Relaxed structures: GaAs/MgS0.875Te0.125 on MgS(110)

Each layer is strained to the substrate's lattice, and an alloy is one quasirandom cell.

A superlattice of the two layers (As32Ga32Mg32S28Te4), relaxed in r2SCAN:
128
Lattice="7.9861 0 0 0 11.294 0 0 0 32.5137" pbc="T T T"
Ga 0.006 0.057 1.049
As 1.975 4.353 1.028
As 6.007 4.365 0.98
As 1.979 9.931 0.971
As 6.005 9.946 1.026
Ga 0.009 5.741 1.126
Ga 3.979 5.702 1.066
Ga 3.984 11.27 1.182
As 3.994 1.559 3.034
As 7.983 1.562 2.981
Ga 1.994 2.973 3.025
Ga 5.99 2.986 2.995
As 3.995 7.227 2.991
As 7.981 7.231 3.048
Ga 1.987 8.634 3.029
Ga 5.996 8.647 3.068
Ga 3.993 0.163 5.043
Ga 7.985 0.154 5.004
As 1.999 4.374 5.032
As 5.986 4.372 5.019
Ga 0 5.782 5.021
Ga 3.993 5.796 4.994
As 1.999 10.037 5.032
As 5.985 10.041 5.062
As 0.001 1.564 7.012
As 3.992 1.567 7.04
Ga 1.997 2.978 7.04
Ga 5.989 2.977 7.033
As 0 7.204 7.018
As 3.993 7.205 7.006
Ga 1.996 8.621 7.031
Ga 5.99 8.618 7.044
Ga 3.993 0.148 9.03
Ga 0 0.152 9.018
As 1.995 4.387 9.039
As 5.991 4.387 9.038
Ga 0.001 5.8 9.022
Ga 3.992 5.799 9.014
As 1.996 10.029 9.04
As 5.99 10.03 9.04
As 0.001 1.56 11.024
As 3.992 1.563 11.022
Ga 1.996 2.977 11.042
Ga 5.99 2.977 11.047
As 0.001 7.204 11.022
As 3.993 7.203 11.021
Ga 1.996 8.62 11.049
Ga 5.99 8.616 11.037
Ga 0.001 0.164 13.035
Ga 3.994 0.166 13.022
As 1.997 4.391 13.047
Ga 0.002 5.814 13.032
Ga 3.992 5.814 13.036
As 5.99 10.044 13.025
As 5.991 4.394 13.057
As 1.998 10.039 13.056
Ga 1.996 2.854 14.947
Ga 5.991 8.537 14.934
Ga 5.992 2.867 14.971
Ga 1.997 8.527 14.981
As 3.997 1.492 15.051
As 7.985 1.485 15.079
As 3.999 7.154 15.07
As 7.982 7.155 15.06
S 2.001 4.081 16.992
S 5.988 4.079 17.043
Mg 0.012 5.478 17.022
S 5.994 9.76 16.978
Mg 3.984 5.493 17.051
S 1.999 9.748 17.06
Mg 0.011 11.196 17.129
Mg 3.992 11.185 17.058
Mg 5.991 8.121 18.801
S 3.97 1.344 19.025
S 0.038 6.829 19.032
Mg 1.983 8.288 19.05
S 0.034 1.329 19.135
Mg 6.001 2.707 19.103
Mg 1.993 2.765 19.062
S 3.95 6.831 19.085
Mg 3.831 11.15 20.919
Te 6.038 9.635 21.039
S 1.97 4.158 21.095
S 6.017 4.156 21.103
Mg 7.983 5.594 21.121
S 1.95 9.655 21.094
Mg 0.16 0.024 21.187
Mg 3.996 5.536 21.163
Te 3.984 1.276 23.203
Mg 1.851 2.898 23.185
Mg 6.144 2.877 23.184
S 0.042 6.864 23.227
S 3.957 6.858 23.238
Mg 2.004 8.349 23.192
S 0.019 1.319 23.256
Mg 5.989 8.197 23.333
S 1.974 4.12 25.27
S 6.015 4.141 25.273
Mg 0.026 5.527 25.27
Mg 3.971 5.482 25.258
S 1.964 9.685 25.265
S 6.031 9.685 25.26
Mg 0.011 11.181 25.274
Mg 3.995 11.021 25.421
Mg 5.995 8.142 27.128
S 0.021 1.301 27.302
S 3.974 1.326 27.275
Mg 1.982 2.748 27.276
Mg 6.005 2.717 27.285
S 0.035 6.849 27.288
S 3.949 6.842 27.29
Mg 1.975 8.296 27.274
Mg 3.83 11.148 29.188
S 1.962 4.154 29.292
S 6.016 4.156 29.28
S 1.948 9.66 29.299
Mg 0.151 0.011 29.389
Mg 3.991 5.522 29.378
Mg 7.98 5.586 29.37
Te 6.024 9.63 29.361
Te 3.975 1.351 31.445
Mg 6.169 2.913 31.371
Mg 1.818 2.953 31.407
Mg 1.999 8.376 31.407
S 0.021 1.317 31.478
S 0.042 6.867 31.509
S 3.946 6.857 31.479
Mg 5.981 8.192 31.655
